Relaxed structures: Ia-3 Sc2O3(100) on Pmc21 AlGaN2(010) [wurtzite (10-10)]

1 cell of Sc2O3(100) on 6 of AlGaN2(010), with [010] along [100]; the film is strained by +3.4% and −4.2% in the plane and +0.7% along its normal. The learned potential PET-MAD placed the film on the substrate, for up to three pairs of terminations. DFT then relaxed up to 6 Å on each side of the interface, with the rest of the substrate held and the rest of the film rigid, and the same atoms of each slab alone.

The strained slab of Ia-3 Sc2O3(100) alone (96 O and 64 Sc atoms), relaxed in r2SCAN+rVV10:
160
Lattice="9.4244 0 0 0 10.1755 0 0 0 35.84" pbc="T T F"
O 5.757 5.975 7.044
O 3.425 8.242 7.045
Sc 6.922 5.078 8.198
Sc 4.591 7.108 8.154
Sc 2.262 9.139 8.199
Sc 9.305 2.021 8.57
O 1.548 0.81 8.904
O 7.638 3.234 8.906
O 3.164 5.786 9.193
O 8.332 6.03 9.218
O 0.85 8.188 9.217
O 6.017 8.429 9.194
O 8.329 0.786 9.688
O 0.855 3.254 9.69
O 5.775 5.688 9.726
O 3.406 8.526 9.726
Sc 2.16 7.057 10.384
Sc 7.021 7.157 10.386
Sc 9.011 4.663 10.492
Sc 4.218 4.804 10.546
Sc 4.963 9.411 10.547
Sc 0.169 9.552 10.493
Sc 2.084 1.923 10.603
Sc 7.098 2.116 10.602
O 3.474 0.615 11.413
O 5.708 3.424 11.412
O 1.014 5.665 11.47
O 8.167 8.549 11.471
O 6.093 0.69 11.721
O 3.09 3.349 11.721
O 0.841 0.968 11.827
O 8.341 3.069 11.827
O 7.838 5.792 11.914
O 3.583 6.123 11.876
O 5.598 8.091 11.876
O 1.342 8.422 11.914
Sc 4.591 2.019 12.549
Sc 9.303 7.107 12.628
Sc 6.939 4.251 12.958
Sc 2.224 4.914 12.97
Sc 6.957 9.3 12.972
Sc 2.242 9.962 12.958
Sc 9.303 2.019 13.356
Sc 4.591 7.107 13.356
O 7.81 0.689 14.057
O 3.61 0.999 14.128
O 5.572 3.038 14.127
O 1.371 3.349 14.057
O 6.085 5.785 14.055
O 0.849 6.08 14.129
O 8.332 8.133 14.129
O 3.097 8.428 14.054
O 1.008 0.602 14.505
O 8.174 3.436 14.505
O 3.464 5.687 14.504
O 5.718 8.526 14.505
Sc 2.235 2.02 15.441
Sc 6.948 2.02 15.444
Sc 0.22 4.561 15.443
Sc 4.934 4.562 15.442
Sc 2.236 7.104 15.442
Sc 6.949 7.106 15.442
Sc 4.25 9.652 15.441
Sc 8.962 9.654 15.443
O 5.72 0.601 16.381
O 3.464 3.436 16.38
O 8.176 5.687 16.381
O 1.006 8.526 16.379
O 3.095 0.69 16.828
O 8.322 1.001 16.756
O 0.861 3.038 16.758
O 6.085 3.349 16.828
O 1.373 5.784 16.83
O 5.562 6.081 16.755
O 3.619 8.133 16.756
O 7.809 8.43 16.831
Sc 4.591 2.019 17.565
Sc 9.304 7.106 17.564
Sc 2.236 4.213 17.92
Sc 6.946 4.912 17.919
Sc 2.233 9.3 17.919
Sc 6.947 10 17.919
Sc 9.304 2.019 18.274
Sc 4.591 7.108 18.275
O 1.373 0.697 19.009
O 7.809 3.34 19.008
O 3.098 5.777 19.011
O 6.083 8.437 19.011
O 5.561 0.993 19.084
O 3.62 3.046 19.084
O 8.322 6.087 19.082
O 0.859 8.126 19.081
O 8.176 0.599 19.458
O 1.006 3.438 19.459
O 5.72 5.689 19.459
O 3.462 8.524 19.459
Sc 2.237 2.019 20.396
Sc 6.948 2.016 20.397
Sc 4.25 4.566 20.398
Sc 8.962 4.564 20.395
Sc 2.235 7.108 20.398
Sc 6.947 7.108 20.395
Sc 0.221 9.649 20.397
Sc 4.933 9.648 20.398
O 3.464 0.6 21.335
O 5.718 3.438 21.334
O 1.008 5.688 21.336
O 8.176 8.524 21.334
O 0.85 0.994 21.71
O 8.331 3.046 21.71
O 3.61 6.089 21.711
O 5.573 8.126 21.712
O 6.085 0.696 21.784
O 3.097 3.343 21.785
O 7.808 5.777 21.782
O 1.373 8.436 21.782
Sc 4.59 2.019 22.48
Sc 9.302 7.107 22.482
Sc 6.954 4.212 22.86
Sc 2.241 4.871 22.875
Sc 6.941 9.341 22.875
Sc 2.225 10.001 22.861
Sc 9.303 2.02 23.203
Sc 4.592 7.106 23.282
O 7.843 0.71 23.927
O 1.338 3.331 23.927
O 3.581 1.032 23.958
O 5.599 3.009 23.956
O 0.838 6.05 24.016
O 8.344 8.165 24.015
O 6.094 5.781 24.117
O 3.09 8.435 24.12
O 1.018 0.573 24.366
O 8.165 3.468 24.365
O 3.475 5.704 24.424
O 5.708 8.512 24.424
Sc 2.089 7.013 25.224
Sc 7.093 7.202 25.225
Sc 4.965 4.323 25.289
Sc 0.165 4.46 25.344
Sc 9.015 9.756 25.342
Sc 4.218 9.894 25.29
Sc 7.025 2.074 25.447
Sc 2.154 1.966 25.451
O 5.772 0.609 26.113
O 3.41 3.43 26.109
O 0.863 8.351 26.146
O 8.318 5.866 26.151
O 3.164 0.702 26.642
O 8.336 0.939 26.621
O 0.848 3.107 26.628
O 6.019 3.339 26.639
O 1.549 5.906 26.946
O 7.634 8.312 26.948
Sc 9.303 7.11 27.247
Sc 2.274 4.059 27.624
Sc 6.915 10.163 27.627
Sc 4.592 2.021 27.674
O 5.749 0.876 28.787
O 3.431 3.166 28.788

The interface (48 Al, 48 Ga, 96 N, 96 O and 64 Sc atoms), relaxed in r2SCAN+rVV10:
352
Lattice="9.4244 0 0 0 10.1755 0 0 0 56" pbc="T T F"
N 0 1.965 6.687
N 3.142 1.965 6.687
N 6.283 1.965 6.687
N 0 7.053 6.687
N 3.142 7.053 6.687
N 6.283 7.053 6.687
Ga 0 0.17 6.901
Ga 3.141 0.17 6.901
Ga 6.282 0.17 6.901
Ga 0 5.258 6.901
Ga 3.141 5.258 6.901
Ga 6.282 5.258 6.901
Al 1.572 2.531 7.45
Al 4.713 2.531 7.45
Al 7.855 2.531 7.45
Al 1.572 7.619 7.45
Al 4.713 7.619 7.45
Al 7.855 7.619 7.45
N 1.571 4.422 7.556
N 4.713 4.422 7.556
N 7.854 4.422 7.556
N 1.571 9.51 7.556
N 4.713 9.51 7.556
N 7.854 9.51 7.556
N 1.57 1.895 9.291
N 4.712 1.895 9.291
N 7.853 1.895 9.291
N 1.57 6.983 9.291
N 4.712 6.983 9.291
N 7.853 6.983 9.291
Al 1.571 0.012 9.375
Al 4.712 0.012 9.375
Al 7.854 0.012 9.375
Al 1.571 5.1 9.375
Al 4.712 5.1 9.375
Al 7.854 5.1 9.375
Ga 0 2.53 10.219
Ga 3.141 2.53 10.219
Ga 6.282 2.53 10.219
N 0 4.499 10.201
N 3.141 4.499 10.201
N 6.282 4.499 10.201
Ga 0 7.618 10.219
Ga 3.141 7.618 10.219
Ga 6.282 7.618 10.219
N 0 9.587 10.201
N 3.141 9.587 10.201
N 6.282 9.587 10.201
Ga 0 0.002 12.059
Ga 3.141 0.002 12.059
Ga 6.283 0.002 12.059
N 0 1.963 12.088
N 3.141 1.963 12.088
N 6.283 1.963 12.088
Ga 0 5.09 12.059
Ga 3.141 5.09 12.059
Ga 6.283 5.09 12.059
N 0 7.051 12.088
N 3.141 7.051 12.088
N 6.283 7.051 12.088
Al 1.571 2.544 12.96
Al 4.712 2.544 12.96
Al 7.854 2.544 12.96
N 1.571 4.433 12.997
N 4.712 4.433 12.997
N 7.854 4.433 12.997
Al 1.571 7.632 12.96
Al 4.712 7.632 12.96
Al 7.854 7.632 12.96
N 1.571 9.52 12.997
N 4.712 9.52 12.997
N 7.854 9.52 12.997
N 1.571 1.889 14.725
N 4.712 1.889 14.725
N 7.854 1.889 14.725
N 1.571 6.976 14.725
N 4.712 6.976 14.725
N 7.854 6.976 14.725
Al 1.571 0 14.762
Al 4.712 0 14.762
Al 7.854 0 14.762
Al 1.571 5.088 14.762
Al 4.712 5.088 14.762
Al 7.854 5.088 14.762
N 0 4.507 15.634
N 3.141 4.507 15.634
N 6.283 4.507 15.634
N 0 9.595 15.634
N 3.141 9.595 15.634
N 6.283 9.595 15.634
Ga 0 2.546 15.663
Ga 3.141 2.546 15.663
Ga 6.283 2.546 15.663
Ga 0 7.634 15.663
Ga 3.141 7.634 15.663
Ga 6.283 7.634 15.663
Ga 0 0.002 17.494
Ga 3.141 0.002 17.494
Ga 6.283 0.002 17.494
N 0 1.963 17.523
N 3.141 1.963 17.523
N 6.283 1.963 17.523
Ga 0 5.09 17.494
Ga 3.141 5.09 17.494
Ga 6.283 5.09 17.494
N 0 7.051 17.523
N 3.141 7.051 17.523
N 6.283 7.051 17.523
Al 1.571 2.544 18.395
Al 4.712 2.544 18.395
Al 7.854 2.544 18.395
N 1.571 4.433 18.432
N 4.712 4.433 18.432
N 7.854 4.433 18.432
Al 1.571 7.632 18.395
Al 4.712 7.632 18.395
Al 7.854 7.632 18.395
N 1.571 9.52 18.432
N 4.712 9.52 18.432
N 7.854 9.52 18.432
Al 1.571 0 20.197
Al 4.712 0 20.197
Al 7.854 0 20.197
N 1.571 1.889 20.16
N 4.712 1.889 20.16
N 7.854 1.889 20.16
Al 1.571 5.088 20.197
Al 4.712 5.088 20.197
Al 7.854 5.088 20.197
N 1.571 6.976 20.16
N 4.712 6.976 20.16
N 7.854 6.976 20.16
Ga 0 2.546 21.098
Ga 3.141 2.546 21.098
Ga 6.283 2.546 21.098
N 0 4.507 21.069
N 3.141 4.507 21.069
N 6.283 4.507 21.069
Ga 0 7.634 21.098
Ga 3.141 7.634 21.098
Ga 6.283 7.634 21.098
N 0 9.595 21.069
N 3.141 9.595 21.069
N 6.283 9.595 21.069
Ga 6.285 0 22.939
N 0.025 1.961 22.94
N 6.266 1.957 22.939
Ga 0.004 5.069 22.945
Ga 6.279 5.079 22.926
N 6.281 7.044 22.948
N 9.412 7.038 22.947
Ga 3.133 10.172 22.945
N 3.157 1.956 22.963
Ga 3.138 5.063 22.951
N 3.134 7.042 22.963
Ga 9.415 10.171 22.957
Al 7.851 2.567 23.733
Al 1.596 2.543 23.816
Al 4.719 2.541 23.846
Al 1.543 7.643 23.773
Al 4.718 7.647 23.763
Al 7.85 7.638 23.788
N 1.57 4.43 23.879
N 4.728 4.429 23.865
N 7.837 4.453 23.856
N 1.57 9.528 23.892
N 4.711 9.529 23.882
N 7.833 9.513 23.881
N 7.867 1.888 25.433
N 1.62 1.866 25.647
N 1.517 6.935 25.576
N 4.732 6.941 25.578
N 7.839 6.95 25.608
Al 4.689 -0.001 25.71
Al 7.837 0.035 25.725
N 4.713 1.895 25.668
Al 1.557 5.042 25.747
Al 4.723 5.037 25.679
Al 7.839 5.046 25.7
Al 1.56 10.154 25.771
Ga 3.114 7.739 26.123
Ga 9.406 2.65 26.202
Ga 6.282 7.786 26.262
Ga 9.401 7.78 26.305
Ga 6.358 2.608 26.471
Ga 3.154 2.712 26.455
N 9.394 4.447 26.462
N 3.161 4.535 26.47
N 3.148 9.506 26.512
N 6.25 9.584 26.547
N 9.392 9.576 26.475
N 6.274 4.534 26.584
O 7.021 1.711 27.89
Sc 6.026 0.159 28.829
Sc 6.171 5.128 28.794
Sc 3.496 7.476 29.171
Sc 8.352 2.205 29.324
O 5.255 8.594 29.533
O 0.367 0.888 29.73
O 2.112 6.193 29.677
O 7.413 6.294 29.717
O 4.688 1.112 29.799
O 2.835 3.181 29.77
O 6.762 3.627 29.799
O 4.73 5.975 29.897
O 9.405 3.544 30.306
O 2.577 8.685 30.331
O 7.228 0.856 30.356
Sc 1.481 2.268 30.849
Sc 3.227 4.706 30.845
Sc 6.08 7.358 31.038
Sc 5.857 2.302 31.137
Sc 8.103 4.793 31.114
Sc 3.955 9.938 31.134
Sc 1.446 7.235 31.242
Sc 8.81 10.033 31.193
O 2.521 0.841 32.048
O 4.741 3.754 32.025
O 7.281 8.753 31.957
O 0.091 5.927 32.073
O 7.342 3.282 32.41
O 2.137 3.593 32.408
O 6.873 6.048 32.44
O 2.734 6.301 32.411
O 4.687 8.363 32.362
O 0.443 8.671 32.382
O 5.103 0.968 32.524
O 9.338 1.226 32.457
Sc 3.595 2.324 33.205
Sc 8.372 7.349 33.195
Sc 5.996 4.473 33.536
Sc 6.028 9.56 33.539
Sc 1.316 0.089 33.573
Sc 1.335 5.118 33.558
Sc 8.362 2.289 33.905
Sc 3.688 7.353 33.908
O 6.88 0.956 34.636
O 0.444 3.599 34.637
O 5.154 6.035 34.639
O 2.168 8.695 34.639
O 2.691 1.251 34.711
O 4.632 3.304 34.711
O 9.355 6.346 34.709
O 7.393 8.385 34.71
O 0.077 0.858 35.087
O 7.247 3.697 35.086
O 2.533 5.948 35.087
O 4.791 8.782 35.087
Sc 1.308 2.277 36.024
Sc 6.019 2.28 36.025
Sc 4.003 4.824 36.025
Sc 8.717 4.822 36.024
Sc 1.306 7.364 36.026
Sc 6.018 7.364 36.023
Sc 3.321 9.905 36.025
Sc 8.033 9.907 36.023
O 4.789 0.859 36.961
O 2.535 3.697 36.963
O 7.247 5.948 36.962
O 0.079 8.783 36.963
O 7.402 1.251 37.338
O 9.345 3.303 37.337
O 4.644 6.346 37.34
O 2.681 8.383 37.338
O 2.168 0.954 37.413
O 5.156 3.6 37.412
O 0.444 6.035 37.41
O 6.879 8.694 37.41
Sc 3.663 2.278 38.146
Sc 8.374 7.365 38.147
Sc 6.016 0.084 38.501
Sc 1.305 4.472 38.501
Sc 6.019 5.172 38.502
Sc 1.306 9.56 38.501
Sc 8.374 2.276 38.857
Sc 3.663 7.365 38.856
O 0.442 0.947 39.593
O 6.881 3.607 39.593
O 2.168 6.044 39.59
O 5.156 8.687 39.591
O 4.642 1.258 39.663
O 2.681 3.297 39.664
O 7.403 6.338 39.666
O 9.344 8.392 39.666
O 7.245 0.86 40.041
O 0.079 3.695 40.041
O 4.789 5.946 40.041
O 2.535 8.785 40.04
Sc 1.306 2.276 40.977
Sc 6.019 2.276 40.98
Sc 3.32 4.82 40.977
Sc 8.033 4.817 40.98
Sc 1.307 7.368 40.979
Sc 6.02 7.365 40.978
Sc 4.004 9.91 40.979
Sc 8.716 9.911 40.98
O 2.535 0.86 41.916
O 4.791 3.696 41.918
O 0.077 5.946 41.916
O 7.247 8.784 41.917
O 9.357 1.258 42.294
O 7.394 3.295 42.293
O 2.69 6.338 42.292
O 4.633 8.39 42.292
O 5.156 0.948 42.364
O 2.166 3.607 42.364
O 6.88 6.041 42.367
O 0.444 8.688 42.366
Sc 3.634 2.288 43.093
Sc 8.384 7.357 43.093
Sc 5.985 4.53 43.43
Sc 6.012 9.554 43.424
Sc 1.302 0.075 43.461
Sc 1.316 5.161 43.471
Sc 8.382 2.311 43.806
Sc 3.731 7.313 43.797
O 7.409 8.414 44.536
O 2.219 8.664 44.481
O 6.886 0.984 44.625
O 4.59 3.341 44.574
O 0.449 3.585 44.565
O 5.205 6.055 44.565
O 9.384 6.35 44.613
O 2.64 1.266 44.661
O 7.225 3.753 44.936
O 4.821 8.803 44.943
O 0.048 0.883 45.045
O 2.566 5.888 44.968
Sc 5.875 2.417 45.747
Sc 7.942 9.774 45.805
Sc 1.23 2.257 45.944
Sc 8.575 4.939 45.909
Sc 1.449 7.338 45.892
Sc 3.399 9.846 45.851
Sc 4.105 4.964 46.099
Sc 5.898 7.373 46.166
O 4.729 0.973 46.692
O 0.075 8.753 46.659
O 7.383 6.166 46.864
O 2.584 3.696 47.081
O 4.504 6.462 47.145
O 9.302 3.397 47.22
O 2.64 8.527 47.164
O 5.195 3.48 47.297
O 6.932 8.848 47.271
O 0.576 6.081 47.36
O 2.035 1.123 47.615
Sc 3.826 2.204 47.824
Sc 8.372 7.62 47.947
Sc 1.126 4.46 48.121
Sc 1.264 9.447 48.152
O 0.109 8.438 49.314

The strained slab of Ia-3 Sc2O3(100) alone (96 O and 64 Sc atoms), relaxed in r2SCAN+rVV10:
160
Lattice="9.4244 0 0 0 10.1755 0 0 0 35.84" pbc="T T F"
O 7.198 1.224 7.099
Sc 6.034 0.213 8.255
Sc 6.186 5.206 8.302
Sc 8.354 2.043 8.472
Sc 3.502 7.441 8.598
O 5.291 8.534 8.806
O 6.728 3.581 9.062
O 2.129 6.168 9.118
O 0.37 0.816 9.151
O 7.437 6.263 9.202
O 4.677 1.13 9.269
O 2.814 3.194 9.284
O 4.742 5.96 9.367
O 9.346 3.491 9.559
O 2.597 8.675 9.723
O 7.231 0.906 9.753
Sc 1.411 2.286 10.255
Sc 3.216 4.697 10.332
Sc 5.869 2.315 10.529
Sc 8.158 4.721 10.508
Sc 6.075 7.397 10.486
Sc 3.917 9.983 10.57
Sc 8.786 10.068 10.617
Sc 1.435 7.245 10.655
O 7.263 8.778 11.38
O 2.495 0.856 11.477
O 4.751 3.765 11.457
O 0.086 5.912 11.479
O 7.352 3.302 11.809
O 2.714 6.33 11.847
O 4.675 8.381 11.766
O 0.429 8.679 11.791
O 5.097 0.988 11.948
O 9.332 1.256 11.883
O 2.106 3.607 11.855
O 6.862 6.072 11.865
Sc 3.587 2.339 12.621
Sc 8.359 7.353 12.611
Sc 1.301 0.104 12.995
Sc 5.996 4.495 12.951
Sc 1.323 5.135 12.989
Sc 6.013 9.583 12.963
Sc 8.353 2.304 13.328
Sc 3.677 7.37 13.332
O 6.868 0.972 14.057
O 2.68 1.267 14.132
O 4.62 3.32 14.132
O 0.433 3.615 14.058
O 5.143 6.051 14.06
O 9.343 6.362 14.13
O 7.381 8.401 14.131
O 2.157 8.711 14.06
O 0.065 0.874 14.508
O 7.236 3.713 14.506
O 2.522 5.964 14.507
O 4.779 8.798 14.507
Sc 1.297 2.293 15.445
Sc 6.007 2.296 15.445
Sc 3.992 4.84 15.446
Sc 8.705 4.838 15.445
Sc 1.295 7.38 15.447
Sc 6.007 7.38 15.443
Sc 3.309 9.921 15.446
Sc 8.021 9.923 15.444
O 4.777 0.875 16.382
O 2.523 3.713 16.384
O 7.235 5.964 16.383
O 0.067 8.799 16.384
O 2.156 0.97 16.833
O 7.391 1.267 16.758
O 9.333 3.319 16.758
O 5.145 3.616 16.833
O 0.432 6.051 16.831
O 4.633 6.362 16.76
O 2.67 8.399 16.759
O 6.867 8.71 16.831
Sc 3.651 2.294 17.567
Sc 8.362 7.381 17.567
Sc 6.005 0.1 17.922
Sc 1.293 4.488 17.922
Sc 6.007 5.188 17.923
Sc 1.294 9.576 17.922
Sc 8.363 2.292 18.277
Sc 3.651 7.381 18.277
O 0.43 0.963 19.014
O 6.869 3.623 19.014
O 2.156 6.06 19.011
O 5.145 8.703 19.012
O 4.631 1.274 19.084
O 2.669 3.313 19.085
O 7.392 6.355 19.087
O 9.333 8.408 19.086
O 7.234 0.876 19.462
O 0.067 3.711 19.462
O 4.777 5.962 19.462
O 2.523 8.801 19.461
Sc 1.294 2.292 20.398
Sc 6.007 2.292 20.401
Sc 3.309 4.836 20.398
Sc 8.022 4.833 20.401
Sc 1.295 7.384 20.4
Sc 6.009 7.381 20.399
Sc 3.993 9.926 20.399
Sc 8.704 9.927 20.4
O 2.523 0.876 21.337
O 4.779 3.712 21.339
O 0.065 5.962 21.336
O 7.236 8.8 21.338
O 9.345 1.274 21.715
O 7.382 3.311 21.713
O 2.679 6.354 21.713
O 4.621 8.406 21.712
O 5.144 0.964 21.785
O 2.155 3.623 21.785
O 6.869 6.057 21.788
O 0.432 8.704 21.787
Sc 3.622 2.304 22.513
Sc 8.373 7.373 22.514
Sc 6 9.57 22.845
Sc 1.29 0.091 22.882
Sc 5.973 4.546 22.851
Sc 1.304 5.177 22.892
Sc 8.371 2.327 23.227
Sc 3.719 7.329 23.218
O 2.207 8.68 23.901
O 6.874 1 24.046
O 4.578 3.357 23.995
O 0.437 3.601 23.986
O 5.194 6.071 23.985
O 9.372 6.366 24.034
O 7.397 8.43 23.957
O 2.629 1.282 24.082
O 7.214 3.769 24.357
O 2.554 5.904 24.388
O 4.81 8.819 24.364
O 0.036 0.899 24.466
Sc 5.864 2.433 25.168
Sc 7.93 9.79 25.226
Sc 8.563 4.955 25.33
Sc 1.437 7.354 25.312
Sc 3.387 9.862 25.272
Sc 1.218 2.273 25.365
Sc 4.093 4.98 25.52
Sc 5.886 7.389 25.587
O 4.717 0.989 26.113
O 0.064 8.769 26.08
O 7.372 6.182 26.284
O 2.573 3.713 26.501
O 9.29 3.413 26.641
O 4.493 6.478 26.566
O 2.628 8.543 26.585
O 5.183 3.496 26.718
O 6.92 8.864 26.692
O 0.565 6.097 26.781
O 2.024 1.139 27.036
Sc 3.815 2.22 27.245
Sc 8.36 7.636 27.368
Sc 1.114 4.476 27.542
Sc 1.252 9.463 27.573
O 0.097 8.454 28.735
